Relaxed structures: Cmcm Al2TiO5(010) on P-3m1 CaO2H2(0001)

2 cells of Al2TiO5(010) on 6 of CaO2H2(0001), with [100] along [11-20]; the film is strained by −0.5% and −3.7% in the plane and +1.4% along its normal. The learned potential PET-MAD placed the film on the substrate, for up to three pairs of terminations. DFT then relaxed up to 6 Å on each side of the interface, with the rest of the substrate held and the rest of the film rigid, and the same atoms of each slab alone.

The interface (32 Al, 24 Ca, 48 H, 128 O and 16 Ti atoms), relaxed in r2SCAN+rVV10:
248
Lattice="3.5726 0 0 0 18.5638 0 0 0 51.2" pbc="T T F"
H 1.794 1.021 6.601
H 0.008 4.114 6.601
H 1.794 7.208 6.601
H 0.008 10.303 6.601
H 1.794 13.396 6.601
H 0.008 16.49 6.601
O 1.79 1.023 7.559
O 0.004 4.117 7.559
O 1.79 7.21 7.559
O 0.004 10.305 7.559
O 1.79 13.399 7.559
O 0.004 16.492 7.559
Ca 1.792 3.085 8.692
Ca 0.005 6.179 8.692
Ca 1.792 9.273 8.692
Ca 0.005 12.367 8.692
Ca 1.792 15.461 8.692
Ca 0.005 18.555 8.692
O 0.005 2.055 9.842
O 1.792 5.149 9.842
O 0.005 8.243 9.842
O 1.792 11.337 9.842
O 0.005 14.431 9.842
O 1.792 17.525 9.842
H 0 2.052 10.803
H 1.786 5.146 10.803
H 0 8.24 10.803
H 1.786 11.334 10.803
H 0 14.428 10.803
H 1.786 17.521 10.803
H 1.784 1.031 11.383
H 3.571 4.125 11.383
H 1.784 7.219 11.383
H 3.571 10.313 11.383
H 1.784 13.407 11.383
H 3.571 16.501 11.383
O 1.786 1.031 12.345
O 0 4.125 12.345
O 1.786 7.219 12.345
O 0 10.313 12.345
O 1.786 13.407 12.345
O 0 16.501 12.345
Ca 0 0 13.494
Ca 1.786 3.094 13.494
Ca 0 6.188 13.494
Ca 1.786 9.282 13.494
Ca 0 12.376 13.494
Ca 1.786 15.47 13.494
O 0 2.063 14.643
O 1.786 5.157 14.643
O 0 8.251 14.643
O 1.786 11.345 14.643
O 0 14.438 14.643
O 1.786 17.532 14.643
H 0 2.063 15.61
H 1.786 5.157 15.61
H 0 8.251 15.61
H 1.786 11.345 15.61
H 0 14.438 15.61
H 1.786 17.532 15.61
H 1.786 1.031 16.107
H 0 4.125 16.107
H 1.786 7.219 16.107
H 0 10.313 16.107
H 1.786 13.407 16.107
H 0 16.501 16.107
O 1.786 1.031 17.074
O 0 4.125 17.074
O 1.786 7.219 17.074
O 0 10.313 17.074
O 1.786 13.407 17.074
O 0 16.501 17.074
Ca 0 0 18.223
Ca 1.786 3.094 18.223
Ca 0 6.188 18.223
Ca 1.786 9.282 18.223
Ca 0 12.376 18.223
Ca 1.786 15.47 18.223
O 0 2.063 19.372
O 1.786 5.157 19.372
O 0 8.251 19.372
O 1.786 11.345 19.372
O 0 14.438 19.372
O 1.786 17.532 19.372
H 0.014 2.114 20.333
H 1.661 5.029 20.32
H 0.013 8.116 20.325
H 1.782 11.354 20.335
H 0 14.348 20.329
H 1.785 17.583 20.334
H 3.465 4.35 20.688
H 1.795 0.906 20.794
H 1.814 6.816 20.863
H 3.569 10.559 20.93
O 0.022 4.176 21.625
H 3.568 16.158 21.565
O 1.787 0.881 21.757
O 1.788 6.995 21.808
O 0.001 10.451 21.887
H 1.786 13.647 22.247
O 3.569 16.289 22.519
Ca 1.795 3.082 22.686
Ca 1.788 9.085 22.721
Ca 0 0.089 23.085
Ca 0.002 6.059 23.09
O 1.785 13.474 23.197
Ca 3.571 11.932 23.719
O 0.009 2.21 23.806
Ca 1.782 15.726 23.89
O 0.002 8.151 23.965
O 1.787 4.992 24.134
O 1.784 10.713 24.304
O 1.786 17.865 24.4
H 0.004 2.522 24.719
H 0.003 8.764 24.712
H 3.565 14.248 24.927
H 1.785 4.502 24.961
H 1.791 10.307 25.174
H 1.786 18.45 25.164
O 3.567 15.038 25.486
O 3.566 12.526 26.202
O 3.565 0.546 26.343
O 3.564 3.322 26.341
O 3.565 9.809 26.358
Al 3.566 14.119 27.113
Ti 3.565 1.917 27.449
Al 3.565 4.709 27.425
Al 3.565 8.429 27.437
Ti 3.565 11.254 27.433
Al 3.565 17.695 27.421
O 1.778 4.902 27.631
O 1.778 8.219 27.636
O 1.78 14.186 27.62
O 1.779 17.539 27.644
O 3.565 6.561 28.075
O 3.565 15.902 28.113
O 1.778 1.935 28.336
O 1.779 11.188 28.306
O 3.565 12.911 28.819
O 3.565 0.228 28.933
O 3.565 3.651 28.939
Ti 1.778 6.569 28.881
Ti 1.779 15.825 28.87
O 3.565 9.475 28.954
Al 1.779 0.205 29.343
Al 1.779 3.617 29.347
Al 1.779 9.525 29.346
Al 1.779 12.946 29.27
O 1.779 5.32 30.193
O 1.778 7.804 30.194
O 1.779 14.6 30.195
O 1.778 17.088 30.195
O 1.778 0.708 31.078
O 1.779 3.147 31.081
O 1.778 9.977 31.084
O 1.779 12.42 31.055
Al 1.779 4.789 31.945
Al 1.778 8.341 31.944
Al 1.779 14.071 31.945
Al 1.778 17.623 31.944
Ti 1.779 1.924 32.417
O 3.566 4.854 32.399
O 3.565 8.274 32.396
Ti 1.779 11.206 32.417
O 3.566 14.136 32.399
O 3.565 17.556 32.396
O 1.779 6.565 32.828
O 1.779 15.847 32.828
O 3.565 1.924 33.173
O 3.565 11.206 33.173
O 1.779 0.215 33.604
O 1.779 3.633 33.605
Ti 3.565 6.565 33.584
O 1.779 9.497 33.604
O 1.779 12.915 33.605
Ti 3.565 15.847 33.584
Al 3.565 0.149 34.057
Al 3.565 3.701 34.057
Al 3.565 9.431 34.057
Al 3.565 12.983 34.057
O 3.565 5.346 34.938
O 3.565 7.786 34.936
O 3.565 14.628 34.938
O 3.565 17.068 34.936
O 3.566 0.704 35.792
O 3.564 3.145 35.792
O 3.566 9.986 35.792
O 3.564 12.427 35.792
Al 3.566 4.789 36.673
Al 3.564 8.341 36.672
Al 3.566 14.071 36.673
Al 3.564 17.623 36.672
Ti 3.565 1.924 37.145
O 1.779 4.854 37.127
O 1.778 8.274 37.124
Ti 3.565 11.206 37.145
O 1.779 14.136 37.127
O 1.778 17.556 37.124
O 3.565 6.565 37.556
O 3.565 15.847 37.556
O 1.779 1.924 37.9
O 1.779 11.206 37.9
O 3.565 0.215 38.332
O 3.565 3.633 38.333
Ti 1.779 6.565 38.312
O 3.565 9.497 38.332
O 3.565 12.915 38.333
Ti 1.779 15.847 38.312
Al 1.779 0.149 38.785
Al 1.779 3.701 38.785
Al 1.779 9.431 38.785
Al 1.779 12.983 38.785
O 1.778 5.348 39.647
O 1.778 7.782 39.647
O 1.778 14.63 39.647
O 1.778 17.064 39.647
O 1.778 0.675 40.537
O 1.777 3.171 40.535
O 1.778 9.957 40.537
O 1.777 12.453 40.535
Al 1.778 4.888 41.397
Al 1.778 8.241 41.397
Al 1.778 14.17 41.397
Al 1.778 17.522 41.397
Ti 1.778 1.924 41.843
O 3.564 4.855 41.787
O 3.564 8.276 41.789
Ti 1.778 11.206 41.843
O 3.564 14.136 41.787
O 3.564 17.558 41.789
O 1.779 6.566 42.438
O 1.779 15.848 42.438
O 3.565 1.926 42.668
O 3.565 11.208 42.668
O 1.778 0.267 43.096
O 1.778 3.588 43.092
O 1.778 9.549 43.096
O 1.778 12.87 43.092
Al 3.564 0.05 43.301
Al 3.565 3.8 43.299
Al 3.564 9.332 43.301
Al 3.565 13.082 43.299
Ti 3.565 6.567 43.374
Ti 3.565 15.849 43.374
O 3.566 5.15 44.421
O 3.563 7.982 44.423
O 3.566 14.432 44.421
O 3.563 17.264 44.423

The strained slab of Cmcm Al2TiO5(010) alone (32 Al, 80 O and 16 Ti atoms), relaxed in r2SCAN+rVV10:
128
Lattice="3.5726 0 0 0 18.5638 0 0 0 32" pbc="T T F"
O 3.561 0.422 6.932
O 3.561 3.253 6.932
O 3.561 9.704 6.932
O 3.561 12.535 6.932
Ti 3.561 1.837 7.979
Ti 3.561 11.119 7.979
Al 3.561 4.603 8.053
Al 3.561 8.353 8.053
Al 3.561 13.885 8.053
Al 3.561 17.635 8.053
O 1.774 4.82 8.269
O 1.774 8.136 8.269
O 1.774 14.102 8.269
O 1.774 17.418 8.269
O 3.561 6.478 8.695
O 3.561 15.76 8.695
O 1.774 1.837 8.928
O 1.774 11.119 8.928
Ti 1.774 6.478 9.51
Ti 1.774 15.76 9.51
O 3.561 0.123 9.564
O 3.561 3.552 9.564
O 3.561 9.405 9.564
O 3.561 12.834 9.564
Al 1.774 0.159 9.964
Al 1.774 3.516 9.964
Al 1.774 9.44 9.964
Al 1.774 12.798 9.964
O 1.775 5.231 10.826
O 1.774 7.726 10.825
O 1.775 14.513 10.826
O 1.774 17.008 10.825
O 1.774 0.619 11.711
O 1.775 3.055 11.712
O 1.774 9.901 11.711
O 1.775 12.337 11.712
Al 1.775 4.702 12.58
Al 1.774 8.254 12.579
Al 1.775 13.984 12.58
Al 1.774 17.536 12.579
O 3.562 4.767 13.034
O 3.561 8.187 13.031
O 3.562 14.049 13.034
O 3.561 17.469 13.031
Ti 1.775 1.837 13.052
Ti 1.775 11.119 13.052
O 1.775 6.478 13.463
O 1.775 15.76 13.463
O 3.561 1.837 13.808
O 3.561 11.119 13.808
O 1.775 0.128 14.239
O 1.775 3.546 14.24
Ti 3.561 6.478 14.219
O 1.775 9.41 14.239
O 1.775 12.828 14.24
Ti 3.561 15.76 14.219
Al 3.561 0.062 14.692
Al 3.561 3.613 14.692
Al 3.561 9.344 14.692
Al 3.561 12.895 14.692
O 3.561 5.259 15.573
O 3.561 7.699 15.571
O 3.561 14.541 15.573
O 3.561 16.98 15.571
O 3.562 0.616 16.427
O 3.56 3.058 16.427
O 3.562 9.898 16.427
O 3.56 12.34 16.427
Al 3.562 4.702 17.308
Al 3.56 8.254 17.307
Al 3.562 13.984 17.308
Al 3.56 17.536 17.307
Ti 3.561 1.837 17.78
O 1.775 4.767 17.762
O 1.774 8.187 17.759
Ti 3.561 11.119 17.78
O 1.775 14.049 17.762
O 1.774 17.469 17.759
O 3.561 6.478 18.191
O 3.561 15.76 18.191
O 1.775 1.837 18.535
O 1.775 11.119 18.535
Ti 1.775 6.478 18.947
Ti 1.775 15.76 18.947
O 3.561 0.128 18.967
O 3.561 3.546 18.968
O 3.561 9.41 18.967
O 3.561 12.828 18.968
Al 1.775 0.062 19.42
Al 1.775 3.613 19.42
Al 1.775 9.344 19.42
Al 1.775 12.895 19.42
O 1.774 5.26 20.282
O 1.774 7.695 20.282
O 1.774 14.542 20.282
O 1.774 16.977 20.282
O 1.774 0.588 21.172
O 1.773 3.084 21.17
O 1.774 9.87 21.172
O 1.773 12.366 21.17
Al 1.774 4.8 22.032
Al 1.774 8.153 22.032
Al 1.774 14.082 22.032
Al 1.774 17.435 22.032
O 3.56 4.767 22.422
O 3.56 8.189 22.424
O 3.56 14.049 22.422
O 3.56 17.471 22.424
Ti 1.774 1.837 22.478
Ti 1.774 11.119 22.478
O 1.775 6.479 23.073
O 1.775 15.76 23.073
O 3.561 1.839 23.303
O 3.561 11.121 23.303
O 1.774 0.18 23.731
O 1.774 3.5 23.727
O 1.774 9.462 23.731
O 1.774 12.782 23.727
Al 3.561 3.713 23.934
Al 3.56 9.244 23.936
Al 3.561 12.995 23.934
Al 3.56 18.526 23.936
Ti 3.561 6.479 24.009
Ti 3.561 15.761 24.009
O 3.562 5.063 25.056
O 3.559 7.894 25.058
O 3.562 14.345 25.056
O 3.559 17.176 25.058
